Relaxed surfaces of NiTi3O8 (Cmmm)

Miller indices refer to the conventional cell with roughly a = 6.4 Å, b = 6.4 Å, c = 5.9 Å. A slab's termination, or an adsorbate's site, needn't be the most stable one. Unless it was free, the lattice is the bulk crystal's, which may come from another functional.

A (100) slab (3 Ni, 24 O and 9 Ti atoms), relaxed in r2SCAN+U:
36
Lattice="5.8819 0 0 0 6.4148 0 0 0 23.6668" pbc="T T F"
O 2.937 0.004 7.443
O 5.879 6.411 7.447
O 1.445 2.011 8.488
O 4.451 2.033 8.527
O 1.424 4.379 8.53
O 4.428 4.402 8.49
Ti 4.433 0.012 8.553
Ti 1.443 6.4 8.55
Ni 5.878 3.206 8.709
Ti 2.937 3.207 8.777
O 2.939 6.411 9.937
O 5.877 0.003 9.963
O 5.876 3.203 10.535
O 2.934 3.208 10.603
Ti 2.93 0.028 11.843
Ni 5.876 0.004 11.843
O 1.401 1.265 11.846
O 4.463 1.274 11.847
Ti 1.413 3.223 11.842
Ti 4.444 3.231 11.845
O 1.41 5.151 11.84
O 4.477 5.156 11.841
O 2.933 3.211 13.085
O 5.877 3.211 13.153
O 5.878 6.41 13.725
O 2.938 6.404 13.751
Ti 2.938 3.201 14.912
Ni 5.879 3.205 14.979
Ti 4.432 0.009 15.137
Ti 1.441 6.397 15.136
O 1.446 2.008 15.197
O 4.448 2.031 15.154
O 1.422 4.376 15.167
O 4.429 4.399 15.203
O 2.936 6.412 16.245
O 5.878 6.414 16.241

A (100) slab with H added as an adsorbate (1 H, 3 Ni, 24 O and 9 Ti atoms, net moment 1 μB), relaxed in r2SCAN+U with the first 12 atoms held:
37
Lattice="5.8819 0 0 0 6.4148 0 0 0 23.6668" pbc="T T F"
O 2.936 0.001 6.054
O 5.877 0.001 6.155
Ti 1.501 0 7.162
Ti 4.371 0.001 7.162
O 1.454 1.998 7.315
O 4.417 1.999 7.309
O 1.455 4.418 7.31
O 4.418 4.418 7.315
Ni 5.877 3.208 7.427
Ti 2.936 3.208 7.652
O 2.936 0.001 8.613
O 5.877 0.001 8.792
O -0.001 3.249 9.432
O 2.931 3.224 9.457
Ti 2.932 0.035 10.539
O 1.411 1.261 10.622
O 4.456 1.267 10.594
Ni 5.878 0.028 10.681
Ti 1.364 3.233 10.687
Ti 4.495 3.238 10.682
O 1.428 5.192 10.675
O 4.464 5.199 10.676
O 2.944 3.204 11.959
O 5.863 3.182 11.971
O 5.869 0.095 12.526
O 2.961 0.093 12.553
Ti 2.847 3.389 13.735
Ti 4.393 6.358 13.85
Ti 1.435 0.131 13.963
Ni 0.025 3.285 13.953
O 1.457 4.535 13.976
O 4.382 4.456 14.141
O 1.55 2.101 14.239
O 4.402 2.056 14.308
O 5.858 0.073 15.014
O 2.944 0.065 15.078
H 4.423 1.889 15.264

A (100) slab with H added as an adsorbate (1 H, 3 Ni, 24 O and 9 Ti atoms, net moment 4.2 μB), relaxed in r2SCAN+U with the first 12 atoms held:
37
Lattice="5.8819 0 0 0 6.4148 0 0 0 23.6668" pbc="T T F"
O 2.936 0.001 6.054
O 5.877 0.001 6.155
Ti 1.501 0 7.162
Ti 4.371 0.001 7.162
O 1.454 1.998 7.315
O 4.417 1.999 7.309
O 1.455 4.418 7.31
O 4.418 4.418 7.315
Ni 5.877 3.208 7.427
Ti 2.936 3.208 7.652
O 2.936 0.001 8.613
O 5.877 0.001 8.792
O 5.878 3.212 9.441
O 2.936 3.214 9.459
Ti 2.936 0 10.454
Ni 5.876 0.008 10.638
O 4.434 1.242 10.639
O 1.426 1.232 10.658
Ti 1.374 3.205 10.697
Ti 4.498 3.216 10.698
O 1.433 5.182 10.652
O 4.449 5.191 10.665
O 2.938 3.201 11.982
O 5.876 3.203 11.962
O 2.94 0.004 12.634
O 5.873 0.029 12.573
Ti 4.396 0.038 13.841
Ti 2.937 3.23 13.792
Ti 1.467 6.391 13.82
Ni 5.877 3.214 13.947
O 1.508 4.472 14.101
O 4.389 4.493 14.126
O 1.492 1.947 14.169
O 4.354 1.967 14.16
O 0.003 0.015 15.158
O 2.932 6.408 15.23
H 2.91 0.726 15.852

A (100) slab with H added as an adsorbate (1 H, 3 Ni, 24 O and 9 Ti atoms, net moment 3 μB), relaxed in r2SCAN+U with the first 12 atoms held:
37
Lattice="5.8819 0 0 0 6.4148 0 0 0 23.6668" pbc="T T F"
O 2.936 0.001 6.054
O 5.877 0.001 6.155
Ti 1.501 0 7.162
Ti 4.371 0.001 7.162
O 1.454 1.998 7.315
O 4.417 1.999 7.309
O 1.455 4.418 7.31
O 4.418 4.418 7.315
Ni 5.877 3.208 7.427
Ti 2.936 3.208 7.652
O 2.936 0.001 8.613
O 5.877 0.001 8.792
O 2.936 3.215 9.441
O 5.878 3.206 9.421
Ti 2.937 6.412 10.532
O 4.442 1.241 10.645
O 1.425 5.179 10.644
Ni 5.877 0.007 10.672
O 1.418 1.23 10.652
Ti 1.371 3.205 10.686
Ti 4.501 3.215 10.684
O 4.462 5.19 10.653
O 2.938 3.209 11.912
O 5.876 3.204 11.945
O 5.874 0.026 12.542
O 2.938 6.407 12.636
Ti 2.935 3.244 13.72
Ti 1.405 0.017 13.891
Ti 4.45 0.022 13.913
Ni 5.877 3.219 13.952
O 4.411 4.435 14.021
O 1.478 2.012 14.057
O 4.393 2.023 14.11
O 1.466 4.428 14.061
O 5.877 0.021 15.05
O 2.933 6.404 15.227
H 2.924 0.633 15.941

A (100) slab with H added as an adsorbate (1 H, 3 Ni, 24 O and 9 Ti atoms, net moment 3 μB), relaxed in r2SCAN+U with the first 12 atoms held:
37
Lattice="5.8819 0 0 0 6.4148 0 0 0 23.6668" pbc="T T F"
O 2.936 0.001 6.054
O 5.877 0.001 6.155
Ti 1.501 0 7.162
Ti 4.371 0.001 7.162
O 1.454 1.998 7.315
O 4.417 1.999 7.309
O 1.455 4.418 7.31
O 4.418 4.418 7.315
Ni 5.877 3.208 7.427
Ti 2.936 3.208 7.652
O 2.936 0.001 8.613
O 5.877 0.001 8.792
O 2.936 3.215 9.448
O 5.878 3.224 9.431
Ti 2.936 0.014 10.493
O 1.419 1.242 10.638
O 4.453 1.242 10.638
Ni 5.877 0.008 10.701
Ti 1.372 3.216 10.698
Ti 4.5 3.217 10.695
O 1.427 5.188 10.67
O 4.447 5.187 10.666
O 2.937 3.19 11.951
O 5.876 3.203 11.952
O 5.877 0.036 12.562
O 2.938 0.051 12.585
Ti 2.937 3.211 13.762
Ti 1.531 0.008 13.895
Ti 4.346 0.01 13.894
Ni 5.878 3.242 13.938
O 1.453 2.028 14.137
O 4.424 2.026 14.134
O 4.408 4.449 14.056
O 1.465 4.45 14.052
O 2.937 0.03 15.069
O 5.879 0.003 15.199
H 0.003 0.776 15.772

A (100) slab (3 Ni, 24 O and 9 Ti atoms, net moment 4 μB), relaxed in r2SCAN+U with the first 12 atoms held:
36
Lattice="5.8819 0 0 0 6.4148 0 0 0 23.6668" pbc="T T F"
O 2.936 0.001 6.054
O 5.877 0.001 6.155
Ti 1.501 0 7.162
Ti 4.371 0.001 7.162
O 1.454 1.998 7.315
O 4.417 1.999 7.309
O 1.455 4.418 7.31
O 4.418 4.418 7.315
Ni 5.877 3.208 7.427
Ti 2.936 3.208 7.652
O 2.936 0.001 8.613
O 5.877 0.001 8.792
O 5.877 3.211 9.44
O 2.936 3.208 9.457
Ti 2.936 0.002 10.493
O 1.421 1.24 10.647
O 4.45 1.239 10.647
Ni 5.877 0.002 10.694
Ti 1.372 3.21 10.704
Ti 4.5 3.21 10.703
O 1.423 5.179 10.651
O 4.45 5.179 10.65
O 2.936 3.208 11.99
O 5.877 3.209 11.965
O 5.877 0.004 12.537
O 2.936 0.005 12.557
Ti 2.936 3.21 13.797
Ti 1.531 0.004 13.877
Ti 4.342 0.004 13.875
Ni 5.877 3.211 13.96
O 1.443 1.994 14.119
O 4.429 1.994 14.118
O 1.442 4.428 14.117
O 4.429 4.427 14.118
O 2.936 0.004 15.039
O 5.877 0.006 15.131
